Relaxed point defects in Ga4Te5S (Pmm2)

Each is one defect in a periodic cell, named by the atoms that it adds and removes. Nearby atoms may have rearranged, and its site needn't be the most stable one. Unless it was free, the lattice is the bulk crystal's, which may come from another functional.

Ga in place of one S atom (Ga21S4Te25, charge +1), loosely relaxed in r2SCAN+rVV10:
50
Lattice="8.2638 0 -5.8943 0 12.3001 0 4.1319 0 11.7885" pbc="T T T"
Ga 8.102 2.031 -5.731
Ga 8.095 10.269 -5.707
Ga 7.105 0.008 -4.693
Te 8.285 4.351 -4.581
Te 8.281 7.942 -4.566
Ga 6.235 4.18 -2.899
Ga 6.231 8.111 -2.885
Te 6.225 1.812 -1.722
Te 6.218 10.471 -1.705
Te 2.059 6.156 -1.403
Te 6.113 6.139 -1.286
Ga 4.113 1.789 0.008
Ga 8.298 1.79 -0.012
Ga 4.107 10.488 0.017
Ga 8.297 10.513 -0.005
Te 8.269 4.137 1.195
Te 8.27 8.164 1.199
S 8.304 0.004 1.326
Te 4.166 4.11 1.286
Te 4.163 8.173 1.298
S 4.186 12.293 1.328
Ga 10.35 4.195 2.826
Ga 10.35 8.113 2.833
Ga 6.253 4.125 2.94
Ga 6.255 8.169 2.947
Ga 2.097 4.142 2.969
Ga 2.097 8.151 2.984
Te 10.377 1.902 4.085
Te 10.383 10.405 4.092
Te 2.091 1.799 4.182
Te 6.247 1.794 4.208
Te 2.081 10.502 4.174
Te 6.247 10.504 4.203
Te 10.298 6.152 4.446
Te 6.212 6.144 4.498
Te 2.099 6.14 4.551
Ga 8.372 1.922 5.779
Ga 8.371 10.393 5.778
Ga 4.164 1.807 5.888
Ga 4.161 10.508 5.88
S 8.814 0.007 7.059
Te 4.2 4.149 7.107
Te 4.19 8.166 7.104
S 4.237 0.005 7.206
Te 8.282 4.119 7.228
Te 8.283 8.197 7.232
Ga 6.172 4.086 8.889
Ga 6.168 8.223 8.88
Te 6.09 1.809 10.253
Te 6.081 10.484 10.269

Ga in place of one S atom (Ga21S4Te25, charge -1), loosely relaxed in r2SCAN+rVV10:
50
Lattice="8.2638 0 -5.8943 0 12.3001 0 4.1319 0 11.7885" pbc="T T T"
Ga 8.26 1.725 -5.634
Ga 8.271 10.597 -5.632
Te 8.265 4.292 -4.678
Te 8.275 8.029 -4.67
Ga 8.188 0.012 -3.701
Ga 6.25 4.189 -2.981
Ga 6.249 8.125 -2.985
Te 6.164 1.844 -1.718
Te 6.172 10.46 -1.704
Te 2.056 6.149 -1.453
Te 6.133 6.159 -1.363
Ga 4.057 1.813 -0.057
Ga 4.059 10.471 -0.05
Ga 8.239 1.806 -0.043
Ga 8.257 10.508 -0.04
Te 8.254 4.122 1.227
Te 8.26 8.184 1.216
S 8.25 0.007 1.28
Te 4.112 4.117 1.269
Te 4.111 8.171 1.284
S 3.999 12.295 1.262
Ga 6.191 4.115 2.919
Ga 10.33 4.092 2.907
Ga 2 4.175 2.915
Ga 2.006 8.111 2.931
Ga 6.203 8.186 2.917
Ga 10.329 8.2 2.905
Te 2.046 1.823 4.16
Te 6.225 1.8 4.192
Te 10.396 1.832 4.2
Te 2.066 10.466 4.163
Te 6.234 10.5 4.184
Te 10.405 10.454 4.211
Te 10.3 6.145 4.418
Te 2.106 6.13 4.534
Te 6.217 6.151 4.461
Ga 8.34 1.815 5.841
Ga 8.342 10.489 5.84
Ga 4.138 1.808 5.851
Ga 4.154 10.483 5.852
Te 4.151 4.113 7.133
Te 8.296 4.127 7.139
Te 4.155 8.173 7.133
Te 8.289 8.179 7.137
S 8.504 0.002 7.161
S 4.125 12.295 7.159
Ga 6.225 4.095 8.819
Ga 6.225 8.205 8.822
Te 6.126 1.831 10.11
Te 6.135 10.472 10.107

Ga in place of one Te atom (Ga21S5Te24, charge +1), loosely relaxed in r2SCAN+rVV10:
50
Lattice="8.2638 0 -5.8943 0 12.3001 0 4.1319 0 11.7885" pbc="T T T"
Te 8.346 4.137 -4.567
S 8.289 -0.001 -4.545
Te 8.346 8.158 -4.544
Ga 6.226 4.143 -2.951
Ga 6.215 8.154 -2.945
Te 6.211 1.793 -1.757
Te 6.204 10.491 -1.736
Te 6.487 6.146 -1.379
Te 2.034 6.16 -1.376
Ga 4.118 1.755 -0.113
Ga 4.111 10.53 -0.092
Ga 0.047 1.81 0.042
Ga 8.225 1.775 -0.01
Ga 8.221 10.524 0.011
Ga 0.045 10.481 0.052
Te 4.109 4.062 1.154
Te 4.104 8.223 1.176
S 4.094 -0.001 1.254
S 8.194 0.006 1.347
Te 8.284 4.117 1.26
Te 8.268 8.183 1.276
Ga 6.143 4.005 2.807
Ga 6.135 8.293 2.834
Ga 10.299 4.095 3.001
Ga 10.298 8.197 2.999
Ga 2.147 4.049 3.071
Ga 2.146 8.242 3.093
Ga 3.032 6.141 3.999
Te 2.056 1.717 4.223
Te 6.181 1.808 4.248
Te 6.182 10.505 4.248
Te 2.046 10.576 4.242
Te 10.343 1.795 4.262
Te 5.754 6.141 4.346
Te 10.349 10.494 4.264
Te 10.051 6.146 4.521
Ga 4.084 1.791 5.929
Ga 8.264 1.811 5.928
Ga 4.089 10.535 5.935
Ga 8.267 10.502 5.927
S 8.219 0.005 7.242
Te 4.071 4.137 7.172
Te 8.262 4.153 7.171
Te 4.078 8.186 7.176
Te 8.259 8.158 7.168
S 4.141 0.015 7.275
Ga 6.188 4.15 8.842
Ga 6.188 8.168 8.841
Te 6.154 1.798 10.027
Te 6.155 10.505 10.047

Ga in place of one Te atom (Ga21S5Te24, charge +3), relaxed in r2SCAN+rVV10:
50
Lattice="8.2638 0 -5.8943 0 12.3001 0 4.1319 0 11.7885" pbc="T T T"
Ga 8.25 10.517 -5.848
Te 8.245 4.026 -4.631
Te 8.247 8.222 -4.57
S 8.175 12.287 -4.512
Ga 6.241 3.975 -2.931
Ga 6.218 8.258 -2.898
Ga 9.362 6.102 -1.83
Te 6.184 1.744 -1.594
Te 6.143 10.488 -1.557
Te 6.642 6.107 -1.418
Ga 8.347 1.719 -0.032
Ga 8.309 10.572 0.001
Ga 4.127 1.805 0.117
Ga 4.106 10.437 0.169
Te 8.371 4.09 1.145
Te 8.315 8.207 1.18
S 8.308 0.008 1.378
Te 4.099 4.192 1.383
S 4.067 12.289 1.427
Te 4.074 8.069 1.459
Ga 10.403 3.942 2.797
Ga 10.361 8.328 2.818
Ga 6.328 4.11 2.883
Ga 6.304 8.203 2.935
Ga 1.99 4.044 3.106
Ga 1.977 8.212 3.206
Te 2.096 1.667 4.126
Te 6.266 1.811 4.157
Te 10.323 1.754 4.218
Te 6.251 10.495 4.213
Te 2.059 10.607 4.161
Te 10.432 6.127 4.332
Te 10.307 10.493 4.272
Te 7.037 6.142 4.385
Ga 4.156 1.751 5.795
Ga 4.121 10.574 5.839
Ga 12.386 1.724 5.899
Ga 8.249 1.798 5.935
Ga 8.236 10.492 5.985
Te 4.149 4.115 6.993
Te 4.122 8.21 7.028
S 4.212 0.029 7.198
S 8.269 0.012 7.272
Te 8.254 4.14 7.293
Te 8.226 8.139 7.319
Ga 6.073 4.044 8.826
Ga 6.053 8.237 8.855
Te 6.206 1.778 10.149
Te 6.199 10.484 10.193
Te 5.389 6.131 10.35

Ga in place of one Te atom (Ga21S5Te24, charge +5), loosely relaxed in r2SCAN+rVV10:
50
Lattice="8.2638 0 -5.8943 0 12.3001 0 4.1319 0 11.7885" pbc="T T T"
Ga 8.277 10.514 -5.804
Te 8.225 4.11 -4.574
S 8.176 0.002 -4.489
Te 8.225 8.136 -4.528
Ga 6.178 3.988 -2.897
Ga 6.144 8.257 -2.892
Te 6.176 1.737 -1.605
Te 6.134 10.505 -1.586
Te 6.25 6.117 -1.346
Ga 8.997 6.207 -1.165
Ga 0.009 1.744 0.02
Ga 8.311 1.719 -0.038
Ga 8.284 10.603 -0.036
Ga 4.118 1.791 0.1
Ga 4.096 10.477 0.14
Te 8.418 4.132 1.093
Te 8.368 8.214 1.134
Te 4.155 4.249 1.312
S 4.062 0 1.439
S 8.318 0.014 1.38
Te 4.101 8.051 1.403
Ga 10.486 3.982 2.757
Ga 10.461 8.353 2.762
Ga 2.054 3.908 2.893
Ga 6.344 4.178 2.893
Ga 6.305 8.173 2.933
Ga 2.003 8.239 3.045
Te 6.327 1.814 4.068
Te 6.304 10.532 4.103
Te 2.125 1.65 4.171
Te 10.363 1.792 4.185
Te 2.084 10.601 4.167
Te 10.59 6.16 4.275
Te 10.367 10.489 4.274
Te 7.08 6.169 4.383
Ga 4.28 1.754 5.784
Ga 4.234 10.588 5.793
Ga 8.282 1.816 5.891
Ga 8.247 10.516 5.934
Te 4.206 4.131 6.934
Te 4.181 8.212 6.943
S 4.275 0.025 7.168
S 8.289 0.03 7.223
Te 8.271 4.156 7.247
Te 8.225 8.163 7.257
Ga 6.107 4.056 8.788
Ga 6.075 8.265 8.802
Te 6.208 1.802 10.148
Te 6.184 10.486 10.197
Te 5.439 6.155 10.319

Ga in place of one Te atom (Ga21S5Te24, charge -1), relaxed in r2SCAN+rVV10:
50
Lattice="8.2638 0 -5.8943 0 12.3001 0 4.1319 0 11.7885" pbc="T T T"
Te 8.346 4.058 -4.688
Te 8.327 8.212 -4.69
S 8.255 12.282 -4.635
Ga 6.307 4.076 -3.035
Ga 6.29 8.196 -3.035
Te 6.225 1.808 -1.696
Te 6.21 10.464 -1.691
Te 6.75 6.138 -1.516
Te 2.368 6.139 -1.43
Ga 9.869 6.146 -0.927
Ga 4.135 1.806 -0.015
Ga 8.301 1.776 -0.006
Ga 4.122 10.462 -0.009
Ga 8.288 10.527 -0.002
S 8.17 0.003 1.345
Te 4.084 4.084 1.29
Te 8.232 4.091 1.335
Te 4.056 8.187 1.304
Te 8.213 8.194 1.316
S 4.117 12.287 1.279
Ga 6.118 4.062 2.942
Ga 6.107 8.192 2.938
Ga 10.312 4.123 2.974
Ga 10.289 8.153 2.961
Ga 2.039 4.397 3.161
Ga 2.006 7.917 3.178
Te 10.296 10.497 4.148
Te 2.062 1.827 4.203
Te 10.309 1.776 4.154
Te 2.04 10.479 4.197
Te 6.168 1.787 4.272
Te 6.163 10.471 4.262
Te 5.863 6.128 4.461
Te 10.401 6.142 4.533
Ga 4.057 1.762 5.917
Ga 8.285 1.785 5.891
Ga 4.047 10.505 5.903
Ga 8.277 10.483 5.889
Te 8.297 4.117 7.149
Te 4.079 8.146 7.149
Te 4.104 4.118 7.166
Te 8.277 8.149 7.15
S 8.295 12.283 7.214
S 4.127 12.276 7.264
Ga 6.206 4.113 8.816
Ga 6.179 8.156 8.81
Te 6.218 1.787 10.05
Te 6.203 10.473 10.051
Ga 4.13 1.78 11.737
Ga 4.115 10.488 11.729

Ga in place of one Te atom (Ga21S5Te24, charge -3), loosely relaxed in r2SCAN+rVV10:
50
Lattice="8.2638 0 -5.8943 0 12.3001 0 4.1319 0 11.7885" pbc="T T T"
Ga 8.445 3.946 -4.695
Te 8.26 8.151 -4.58
S 8.229 12.128 -4.631
Ga 6.432 4.441 -3.328
Ga 6.121 8.351 -3.048
Te 6.264 2.065 -1.81
Te 6.168 10.645 -1.731
Te 5.746 6.287 -1.571
Te 1.343 5.433 -0.731
Ga 4.187 1.828 -0.099
Ga 8.265 1.879 -0.091
Ga 8.22 10.579 -0.056
Ga 4.092 10.54 -0.032
Ga 0.11 1.776 0.13
Te 8.214 8.232 1.186
S 4.227 0.049 1.276
S 8.243 0.086 1.26
Te 4.202 4.13 1.251
Te 8.309 4.174 1.252
Te 4.133 8.232 1.301
Ga 1.948 4.265 2.812
Ga 10.331 8.244 2.83
Ga 6.219 4.128 2.907
Ga 10.343 4.158 2.94
Ga 2.051 8.231 2.99
Ga 6.197 8.196 2.952
Te 10.427 10.583 4.045
Te 2.121 1.931 4.203
Te 6.226 1.851 4.227
Te 6.184 10.522 4.189
Te 2.077 10.565 4.204
Te 10.317 1.901 4.275
Te 10.008 6.236 4.411
Te 2.023 6.203 4.522
Te 6.082 6.155 4.487
Ga 8.375 10.639 5.764
Ga 4.129 1.813 5.895
Ga 8.254 1.965 5.943
Ga 4.14 10.462 5.95
Te 8.342 8.365 6.968
S 8.293 0.085 7.149
S 4.168 0.015 7.22
Te 4.201 4.101 7.229
Te 4.216 8.197 7.237
Te 8.106 4.199 7.338
Ga 6.496 7.365 9.044
Ga 6.1 3.829 9.117
Te 6.239 1.425 10.078
Te 6.267 10.081 10.068
Ga 4.208 10.398 11.67
